Relaxed surfaces of AlAsGe2 (Pmn21)

Miller indices refer to the conventional cell with roughly a = 4.0 Å, b = 16.0 Å, c = 5.7 Å. A slab's termination, or an adsorbate's site, needn't be the most stable one. Unless it was free, the lattice is the bulk crystal's, which may come from another functional.

A (010) slab (4 Al, 4 As and 8 Ge atoms), relaxed in r2SCAN:
16
Lattice="4.0154 0 0 0 5.6855 0 0 0 28.0468" pbc="T T F"
As 0 1.271 6.76
Al 2.008 2.411 7.478
Al 0 0.058 8.914
As 2.008 4.303 9.013
Ge 0 1.501 10.954
Ge 2.008 2.927 11.087
Ge 0 0.161 13.013
Ge 2.008 4.429 13.032
Ge 0 1.586 15.015
Ge 2.008 3.004 15.034
Ge 0 0.084 16.96
Ge 2.008 4.343 17.093
As 0 1.46 19.034
Al 2.008 2.901 19.133
Al 0 5.254 20.569
As 2.008 4.113 21.287

A (100) slab (12 Al, 12 As and 24 Ge atoms), relaxed in r2SCAN:
48
Lattice="5.6855 0 0 0 16.0904 0 0 0 23.9586" pbc="T T F"
Ge 4.516 7.016 6.632
Ge 4.482 11.036 6.635
As 4.227 15.123 6.734
As 4.235 3.055 6.789
Ge 3.28 9.031 7.386
Al 3.147 13.029 7.377
Al 3.073 1.017 7.463
Ge 3.167 5.117 7.467
Al 5.465 15.071 8.845
Al 5.522 3.016 8.904
Ge 5.66 7.063 8.923
Ge 5.606 11.01 8.881
As 1.265 13.097 8.948
As 1.215 0.98 9.004
Ge 1.308 4.997 9
Ge 1.423 9.06 8.961
Ge 4.21 11.105 10.923
As 4.094 15.115 10.921
Al 2.64 1.011 11.025
As 4.123 2.995 10.959
Ge 2.784 5.072 11.013
Ge 4.277 7.031 10.961
Ge 2.867 9.045 10.987
Al 2.693 13.081 10.977
Ge 5.627 11.018 12.946
Al 5.483 15.079 12.933
As 1.251 0.975 13.037
Al 5.536 3.01 12.982
Ge 1.367 4.985 13.036
Ge 0.024 7.046 12.971
Ge 1.434 9.059 12.998
As 1.28 13.095 13
As 4.107 2.993 15.011
Ge 4.265 7.031 14.998
Ge 2.818 9.027 15.036
Ge 4.151 11.094 14.958
As 4.058 15.11 14.954
Al 2.622 1.019 15.114
Ge 2.763 5.08 15.078
Al 2.679 13.074 15.054
Ge 0.324 10.973 16.492
Al 0.231 15.074 16.495
Al 0.304 3.061 16.582
Ge 0.437 7.059 16.573
As 1.384 0.967 17.225
As 1.392 13.035 17.17
Ge 1.639 5.054 17.324
Ge 1.673 9.074 17.326

A (142) slab (24 Al, 24 As and 48 Ge atoms), relaxed in r2SCAN with the first 32 atoms held:
96
Lattice="9.8397 0 0 3.2694 18.5751 0 0 0 24.1163" pbc="T T F"
As 0.783 0.312 11.016
Al 3.252 0.293 11.019
Al 9.78 2.632 10.98
As 7.325 2.661 11.003
As 4.043 4.941 10.98
Al 6.499 4.975 10.992
Al 3.248 7.272 11.026
As 10.619 7.265 11.009
Ge 9.838 16.479 11.039
Ge 7.386 9.538 11.059
Ge 9.842 9.611 11.095
Ge 4.146 11.848 11.12
Ge 6.605 11.863 11.127
Ge 3.324 14.165 11.115
Ge 10.705 14.178 11.125
Ge 7.382 16.547 11.084
As 4.047 1.501 13.013
Al 6.503 1.473 12.99
As 0.766 3.782 12.989
Al 3.222 3.816 13.002
As 7.342 6.106 13.019
Al 9.81 6.113 13.036
Ge 6.561 15.319 13.049
Al 3.244 17.709 13.029
As 10.615 17.728 13.026
Ge 4.109 8.378 13.069
Ge 6.565 8.452 13.105
Ge 3.328 10.704 13.137
Ge 10.709 10.689 13.13
Ge 7.427 13.019 13.134
Ge 9.886 13.005 13.125
Ge 4.105 15.388 13.094
Ge 0.658 0.065 6.68
As 7.223 2.512 6.768
As 3.94 4.845 6.783
As 10.489 7.145 6.77
As 7.232 9.513 6.832
Ge 3.963 11.707 6.804
Ge 10.553 14 6.772
Ge 7.282 16.314 6.808
Al 9.549 2.265 7.424
Al 6.253 4.601 7.435
Al 2.957 6.944 7.437
Al 9.586 9.274 7.458
Ge 6.319 11.622 7.546
Ge 6.232 18.475 7.475
Ge 3.054 13.895 7.56
Ge 9.64 16.17 7.551
Al 6.548 1.51 8.917
Al 3.223 3.811 8.904
Al 9.794 6.146 8.912
Ge 3.325 17.692 8.944
As 4.059 1.484 8.993
As 0.764 3.823 8.987
As 7.334 6.126 8.976
As 4.072 8.429 9.005
Al 6.538 8.45 8.972
Ge 10.687 10.745 9.065
Ge 3.299 10.77 9.061
Ge 7.472 13.053 9.119
Ge 9.934 13.077 9.062
Ge 4.17 15.383 9.111
Ge 6.632 15.359 9.064
Ge 10.682 17.751 9.055
As 0.794 0.353 15.023
As 7.345 2.658 14.99
As 4.107 4.967 15.018
As 7.351 16.59 15.04
Al 3.259 0.346 15.07
Al 9.801 2.667 15.059
Al 6.581 5.007 15.12
Ge 3.323 7.314 15.149
Ge 10.715 7.268 15.058
Ge 7.457 9.565 15.14
Ge 3.296 14.187 15.098
Ge 10.677 14.257 15.114
Al 9.825 16.585 15.113
Ge 9.923 9.585 15.193
Ge 4.182 11.898 15.154
Ge 6.648 11.892 15.206
Al 6.287 1.155 16.56
Al 3.012 3.455 16.557
Ge 9.569 5.84 16.611
Al 6.327 15.01 16.613
Al 12.821 17.392 16.554
Ge 6.388 8.027 16.672
Ge 3.067 10.371 16.669
Ge 9.633 12.71 16.667
As 3.967 1.341 17.218
As 0.679 3.692 17.205
As 3.968 15.279 17.222
As 10.522 17.637 17.244
Ge 7.266 5.874 17.429
Ge 4.02 8.196 17.402
Ge 10.568 10.554 17.448
Ge 7.301 12.853 17.429

A (021) slab (24 Al, 24 As and 48 Ge atoms), relaxed in r2SCAN with the first 40 atoms held:
96
Lattice="8.0309 0 0 0 19.7029 0 0 0 27.7503" pbc="T T F"
As 0 16.393 11.436
As 4.015 16.393 11.436
Ge 0 4.167 11.504
Ge 4.015 4.167 11.504
Al 0 13.93 11.49
Al 4.015 13.93 11.49
Ge 0 6.625 11.603
Ge 4.015 6.625 11.603
Al 2.008 17.179 12.611
Al 6.023 17.179 12.611
As 2.008 19.637 12.624
As 6.023 19.637 12.624
Ge 2.008 7.458 12.753
Ge 6.023 7.458 12.753
Ge 2.008 9.916 12.758
Ge 6.023 9.916 12.758
Al 0 0.78 13.758
Al 4.015 0.78 13.758
As 0 3.248 13.8
As 4.015 3.248 13.8
Ge 0 13.174 13.849
Ge 4.015 13.174 13.849
Ge 0 10.722 13.927
Ge 4.015 10.722 13.927
Al 2.008 4.089 14.963
Al 6.023 4.089 14.963
Ge 2.008 6.565 15.039
Ge 6.023 6.565 15.039
As 2.008 16.395 14.952
As 6.023 16.395 14.952
Ge 2.008 13.924 15.052
Ge 6.023 13.924 15.052
Ge 0 7.448 16.147
Ge 4.015 7.448 16.147
Al 0 17.211 16.133
Al 4.015 17.211 16.133
As 0 19.674 16.079
As 4.015 19.674 16.079
Ge 0 9.906 16.246
Ge 4.015 9.906 16.246
Ge 4.017 1.958 7.079
Ge 8.03 1.959 7.079
Ge 2.008 3.309 7.837
Ge 6.023 3.31 7.842
As 2.008 16.714 7.753
As 6.023 16.714 7.757
Ge 2.008 5.634 8.6
Ge 6.023 5.636 8.602
Ge 0 9.631 8.779
Ge 4.015 9.633 8.775
Al 2.002 14.774 8.993
Al 6.029 14.764 8.983
As 0 0.264 9.102
As 4.015 0.261 9.101
Al 0.002 17.458 9.077
Al 4.014 17.454 9.079
Ge 0 7.029 9.179
Ge 4.015 7.03 9.179
Al 2.008 0.894 10.345
Al 6.023 0.891 10.345
Ge 2.009 10.105 10.263
Ge 6.022 10.104 10.264
Ge 2.008 3.41 10.374
Ge 6.023 3.404 10.38
As 2.008 12.873 10.355
As 6.023 12.871 10.354
Al 6.023 0.831 17.194
As 6.023 3.321 17.233
Al 2.008 0.864 17.252
Ge 2.009 13.108 17.342
As 2.007 3.369 17.41
Ge 2.008 10.644 17.412
Ge 6.023 10.664 17.411
Ge 6.022 13.14 17.357
Al 4.116 4.202 18.527
Al 7.929 4.203 18.527
Ge 0.179 16.185 18.535
Ge 3.835 16.184 18.535
As 4.027 6.791 18.569
As 8.019 6.792 18.569
Ge 0.012 13.637 18.671
Ge 4.003 13.637 18.676
Al 2.008 8.169 19.186
Al 6.022 8.199 19.182
Ge 6.022 16.959 19.2
As 6.023 19.445 19.478
As 2.008 19.696 19.601
Ge 2.008 10.511 19.933
Ge 6.023 10.534 19.937
Al 4.123 1.132 20.082
Al 7.923 1.133 20.082
Ge 2.007 17.058 20.065
Ge 0.009 11.891 20.665
Ge 4.007 11.891 20.674
As 4.757 3.337 20.807
As 7.289 3.337 20.806
